Relaxed surfaces of CaHfTeO6 (P312)

Miller indices refer to the conventional cell with roughly a = 5.3 Å, c = 5.0 Å. A slab's termination, or an adsorbate's site, needn't be the most stable one. Unless it was free, the lattice is the bulk crystal's, which may come from another functional.

A (0001) slab with H2O added as an adsorbate (8 Ca, 2 H, 8 Hf, 49 O and 8 Te atoms), relaxed in r2SCAN with the first 22 atoms held:
75
Lattice="5.3436 9.2555 0 -5.3436 9.2555 0 0 0 24.9223" pbc="T T F"
Ca -5.263 9.157 6.84
Ca 0.084 9.155 6.839
O -3.633 11.931 7.54
O 1.711 11.931 7.542
O -0.609 4.759 7.573
O 1.461 6.607 7.568
O -3.247 9.307 7.646
O 2.097 9.307 7.648
O -1.063 10.876 7.625
O 4.279 10.877 7.627
O -0.611 14.014 7.574
O 1.461 15.862 7.568
O -1.03 7.489 7.668
O 4.313 7.488 7.667
Hf 0.032 3.138 8.591
Hf 0.032 12.394 8.589
Te -0.022 6.167 8.678
Te -2.668 10.812 8.739
Te 2.676 10.811 8.743
Te -0.021 15.423 8.678
Hf -2.72 7.676 8.871
Hf 2.622 7.675 8.872
O 0.787 4.75 9.726
O -1.75 12.169 9.726
O 3.594 12.17 9.728
O 0.781 14.005 9.726
O -1.617 6.208 9.789
O 0.791 7.532 9.838
O -1.966 9.373 9.829
O 3.378 9.371 9.831
O -4.284 10.907 9.786
O 1.061 10.91 9.79
O -1.615 15.465 9.791
O 0.794 16.783 9.842
Ca -0.002 0.007 11.247
Ca -0.001 9.269 11.248
Ca -2.663 13.877 11.177
Ca 2.651 13.876 11.173
O -3.544 12.111 12.533
O -0.713 4.772 12.581
O 1.644 6.284 12.623
O -1.092 10.856 12.621
O 4.226 10.855 12.598
O 1.807 12.147 12.571
O -0.683 14.025 12.601
O -0.87 7.562 12.726
O -3.444 9.342 12.673
O 1.873 9.356 12.688
O 1.651 15.529 12.66
O -0.868 16.815 12.718
Hf -0.009 3.055 13.515
Hf -0.005 12.311 13.589
Te 0.041 6.179 13.686
Te -2.697 10.799 13.704
Te 2.639 10.8 13.725
Te 0.032 15.443 13.706
Hf -2.659 7.77 13.838
Hf 2.681 7.769 13.825
O 0.603 4.644 14.743
O 3.635 12.148 14.719
O -1.769 12.182 14.7
O -1.55 6.273 14.818
O -2.083 9.427 14.848
O 3.276 9.412 14.831
O -4.243 11.127 14.79
O 1.144 11.182 14.837
O 0.579 13.922 14.804
O -1.557 15.544 14.822
O 1.035 7.252 14.909
O 1.032 16.529 14.917
Ca 2.607 13.85 15.599
Ca 2.575 4.632 15.722
H -3.913 11.616 16.341
O -3.585 12.138 17.133
H -3.038 11.508 17.611

A (0001) slab with NH3 added as an adsorbate (8 Ca, 3 H, 8 Hf, 1 N, 48 O and 8 Te atoms), relaxed in r2SCAN with the first 22 atoms held:
76
Lattice="5.3436 9.2555 0 -5.3436 9.2555 0 0 0 24.9223" pbc="T T F"
Ca -5.263 9.157 6.84
Ca 0.084 9.155 6.839
O -3.633 11.931 7.54
O 1.711 11.931 7.542
O -0.609 4.759 7.573
O 1.461 6.607 7.568
O -3.247 9.307 7.646
O 2.097 9.307 7.648
O -1.063 10.876 7.625
O 4.279 10.877 7.627
O -0.611 14.014 7.574
O 1.461 15.862 7.568
O -1.03 7.489 7.668
O 4.313 7.488 7.667
Hf 0.032 3.138 8.591
Hf 0.032 12.394 8.589
Te -0.022 6.167 8.678
Te -2.668 10.812 8.739
Te 2.676 10.811 8.743
Te -0.021 15.423 8.678
Hf -2.72 7.676 8.871
Hf 2.622 7.675 8.872
O 0.784 4.75 9.727
O -1.75 12.17 9.726
O 3.595 12.168 9.728
O 0.784 14.005 9.726
O -1.616 6.209 9.79
O 0.792 7.531 9.839
O -1.964 9.373 9.827
O 3.377 9.371 9.831
O -4.283 10.907 9.786
O 1.062 10.912 9.792
O -1.616 15.464 9.79
O 0.793 16.786 9.841
Ca -0.006 0.017 11.247
Ca -0.003 9.264 11.247
Ca -2.673 13.874 11.175
Ca 2.665 13.873 11.173
O -3.544 12.116 12.538
O -0.708 4.764 12.599
O 1.646 6.28 12.63
O -1.097 10.852 12.608
O 4.229 10.861 12.616
O 1.818 12.163 12.583
O -0.703 14.027 12.598
O -0.871 7.55 12.716
O -3.445 9.334 12.663
O 1.874 9.369 12.688
O 1.646 15.508 12.663
O -0.868 16.821 12.716
Hf 0.002 3.047 13.555
Hf -0.011 12.308 13.568
Te 0.042 6.177 13.692
Te -2.701 10.79 13.7
Te 2.64 10.807 13.736
Te 0.021 15.443 13.703
Hf -2.659 7.764 13.824
Hf 2.675 7.778 13.82
O 3.634 12.147 14.746
O -1.756 12.158 14.701
O 0.606 4.652 14.768
O -1.547 6.28 14.822
O -2.074 9.414 14.834
O 3.267 9.413 14.841
O -4.227 11.116 14.793
O 1.137 11.19 14.835
O 0.539 13.916 14.805
O -1.562 15.562 14.822
O 1.027 7.269 14.903
O 1.039 16.512 14.916
Ca 2.576 13.868 15.556
Ca 2.604 4.62 15.7
H -3.663 11.515 16.678
N -3.113 12.045 17.367
H -2.255 11.508 17.455
H -3.594 11.973 18.255

A (0001) slab (8 Ca, 8 Hf, 48 O and 8 Te atoms), relaxed in r2SCAN with the first 22 atoms held:
72
Lattice="5.3436 9.2555 0 -5.3436 9.2555 0 0 0 24.9223" pbc="T T F"
Ca -5.263 9.157 6.84
Ca 0.084 9.155 6.839
O -3.633 11.931 7.54
O 1.711 11.931 7.542
O -0.609 4.759 7.573
O 1.461 6.607 7.568
O -3.247 9.307 7.646
O 2.097 9.307 7.648
O -1.063 10.876 7.625
O 4.279 10.877 7.627
O -0.611 14.014 7.574
O 1.461 15.862 7.568
O -1.03 7.489 7.668
O 4.313 7.488 7.667
Hf 0.032 3.138 8.591
Hf 0.032 12.394 8.589
Te -0.022 6.167 8.678
Te -2.668 10.812 8.739
Te 2.676 10.811 8.743
Te -0.021 15.423 8.678
Hf -2.72 7.676 8.871
Hf 2.622 7.675 8.872
O 0.784 4.75 9.727
O -1.749 12.168 9.726
O 3.595 12.168 9.728
O 0.783 14.005 9.726
O -1.616 6.208 9.788
O 0.792 7.53 9.84
O -1.967 9.373 9.83
O 3.378 9.372 9.831
O -4.281 10.911 9.79
O 1.062 10.911 9.792
O -1.616 15.464 9.789
O 0.793 16.786 9.84
Ca -0.005 0.007 11.248
Ca -0.006 9.263 11.248
Ca -2.673 13.875 11.17
Ca 2.667 13.876 11.171
O -0.712 4.752 12.594
O 1.62 6.271 12.633
O -1.082 10.848 12.629
O 4.261 10.846 12.628
O -3.497 12.151 12.577
O 1.847 12.154 12.581
O -0.71 14.007 12.595
O 1.62 15.527 12.635
O -0.908 7.547 12.698
O -3.461 9.369 12.686
O 1.88 9.37 12.687
O -0.908 16.802 12.696
Hf 0.024 3.046 13.56
Hf 0.024 12.302 13.563
Te 0.005 6.183 13.682
Te -2.677 10.797 13.738
Te 2.667 10.796 13.739
Te 0.005 15.44 13.682
Hf -2.693 7.771 13.822
Hf 2.649 7.769 13.819
O 0.568 4.671 14.781
O -1.592 6.266 14.802
O -2.067 9.394 14.839
O 3.275 9.393 14.839
O -4.173 11.199 14.84
O 1.174 11.203 14.843
O -1.684 12.13 14.751
O 3.663 12.128 14.752
O 0.566 13.929 14.782
O -1.594 15.524 14.801
O 0.984 7.288 14.884
O 0.983 16.546 14.884
Ca 2.587 4.569 15.584
Ca 2.588 13.821 15.581
